Relaxed structures: I4/mmm In(001) on Cmcm ScSi(111)

8 cells of In(001) on 3 of ScSi(111), with [010] along [11-2]; the film is strained by −1.7% and −3.3% in the plane and +5.5% along its normal. The learned potential PET-MAD placed the film on the substrate, for up to three pairs of terminations. DFT then relaxed up to 6 Å on each side of the interface, with the rest of the substrate held and the rest of the film rigid, and the same atoms of each slab alone.

The interface (In40Sc30Si30), relaxed in r2SCAN+rVV10:
100
Lattice="-3.8385 5.2041 0 -12.149 -5.2041 0 0 0 38.4" pbc="T T F"
Si -11.581 0.492 7.577
Si -6.252 0.492 7.577
Si -0.923 0.492 7.577
Sc -11.757 -2.211 7.882
Sc -6.428 -2.211 7.882
Sc -4.937 2.993 7.882
Si -9.095 -2.912 8.408
Sc -14.305 -0.116 8.392
Sc -8.976 -0.116 8.392
Sc -3.646 -0.116 8.392
Si -7.604 2.292 8.408
Si -2.275 2.292 8.408
Si -13.041 -2.056 10.247
Si -7.712 -2.056 10.247
Si -6.221 3.148 10.247
Sc -11.708 0.393 10.378
Sc -6.379 0.393 10.378
Sc -1.05 0.393 10.378
Sc -10.456 -2.785 10.946
Sc -8.965 2.419 10.946
Sc -3.636 2.419 10.946
Si -14.486 -0.338 11.112
Si -9.157 -0.338 11.112
Si -3.828 -0.338 11.112
Si -13.012 0.505 12.814
Si -7.683 0.505 12.814
Si -2.354 0.505 12.814
Sc -13.22 -2.251 12.966
Sc -7.891 -2.251 12.966
Sc -6.401 2.953 12.966
Sc -15.773 -0.231 13.543
Sc -10.444 -0.231 13.543
Sc -5.115 -0.231 13.543
Si -10.652 -2.987 13.695
Si -9.162 2.217 13.695
Si -3.833 2.217 13.695
Si -9.18 -2.129 15.437
Si -7.696 3.084 15.419
Si -2.362 3.086 15.419
Sc -7.887 0.327 15.549
Sc -13.237 0.338 15.58
Sc -2.566 0.334 15.562
Sc -11.947 -2.849 16.13
Sc -10.45 2.352 16.144
Sc -5.134 2.364 16.116
Si -10.666 -0.412 16.259
Si -5.33 -0.402 16.287
Si -3.823 4.816 16.28
Si -9.173 0.482 17.961
Si -3.863 0.502 18.006
Si -14.548 0.481 18.106
Sc -9.372 -2.284 18.245
Sc -7.868 2.919 18.183
Sc -2.559 2.93 18.17
Sc -11.895 -0.194 18.656
Sc -6.564 -0.193 18.747
Sc -1.27 -0.225 18.673
Si -12.129 -2.933 18.849
Si -5.244 2.278 18.821
Si -10.583 2.252 18.875
In -9.054 0.475 20.721
In -4.05 -0.307 20.781
In -13.185 0.995 21.11
In -1.603 1.577 21.103
In -3.484 4.05 21.079
In -11.151 -1.682 21.22
In -6.429 2.07 21.233
In -6.867 -1.851 21.376
In -3.922 1.852 23.445
In -11.576 -4.045 23.456
In -13.465 -1.368 23.511
In -1.975 -0.711 23.473
In -10.888 0.647 23.473
In -9.075 -2.008 23.631
In -8.477 2.729 23.584
In -6.57 0.127 23.743
In -6.871 -2.225 26.031
In -11.348 -1.574 26.031
In -4.313 -0.273 26.031
In -8.79 0.377 26.031
In -13.267 1.028 26.031
In -1.756 1.678 26.031
In -6.233 2.329 26.031
In -3.675 4.28 26.031
In -11.667 -3.858 28.473
In -9.109 -1.906 28.473
In -13.586 -1.256 28.473
In -2.075 -0.605 28.473
In -6.552 0.046 28.473
In -11.028 0.696 28.473
In -3.994 1.997 28.473
In -8.471 2.648 28.473
In -6.871 -2.227 30.92
In -11.348 -1.577 30.92
In -4.313 -0.275 30.92
In -8.79 0.375 30.92
In -13.267 1.026 30.92
In -1.756 1.676 30.92
In -6.233 2.327 30.92
In -3.675 4.278 30.92

The strained slab of I4/mmm In(001) alone (In40), relaxed in r2SCAN+rVV10:
40
Lattice="-3.8385 5.2041 0 -12.149 -5.2041 0 0 0 23.04" pbc="T T F"
In -6.851 -2.217 6.636
In -11.312 -1.596 6.638
In -4.279 -0.284 6.637
In -8.768 0.389 6.638
In -13.227 1.009 6.637
In -1.723 1.668 6.635
In -6.193 2.319 6.636
In -3.64 4.275 6.638
In -11.632 -3.868 9.087
In -9.081 -1.905 9.081
In -13.552 -1.264 9.081
In -2.046 -0.609 9.084
In -6.528 0.048 9.082
In -11.001 0.696 9.087
In -3.963 1.995 9.087
In -8.444 2.653 9.088
In -6.845 -2.205 11.516
In -11.321 -1.555 11.516
In -4.287 -0.254 11.516
In -8.764 0.397 11.516
In -13.241 1.047 11.516
In -1.73 1.698 11.516
In -6.207 2.348 11.516
In -3.649 4.3 11.516
In -11.641 -3.838 13.959
In -9.083 -1.887 13.959
In -13.56 -1.236 13.959
In -2.049 -0.586 13.959
In -6.526 0.065 13.959
In -11.002 0.716 13.959
In -3.968 2.017 13.959
In -8.445 2.667 13.959
In -6.845 -2.208 16.405
In -11.321 -1.557 16.405
In -4.287 -0.256 16.405
In -8.764 0.395 16.405
In -13.241 1.045 16.405
In -1.73 1.696 16.405
In -6.206 2.346 16.405
In -3.649 4.298 16.405
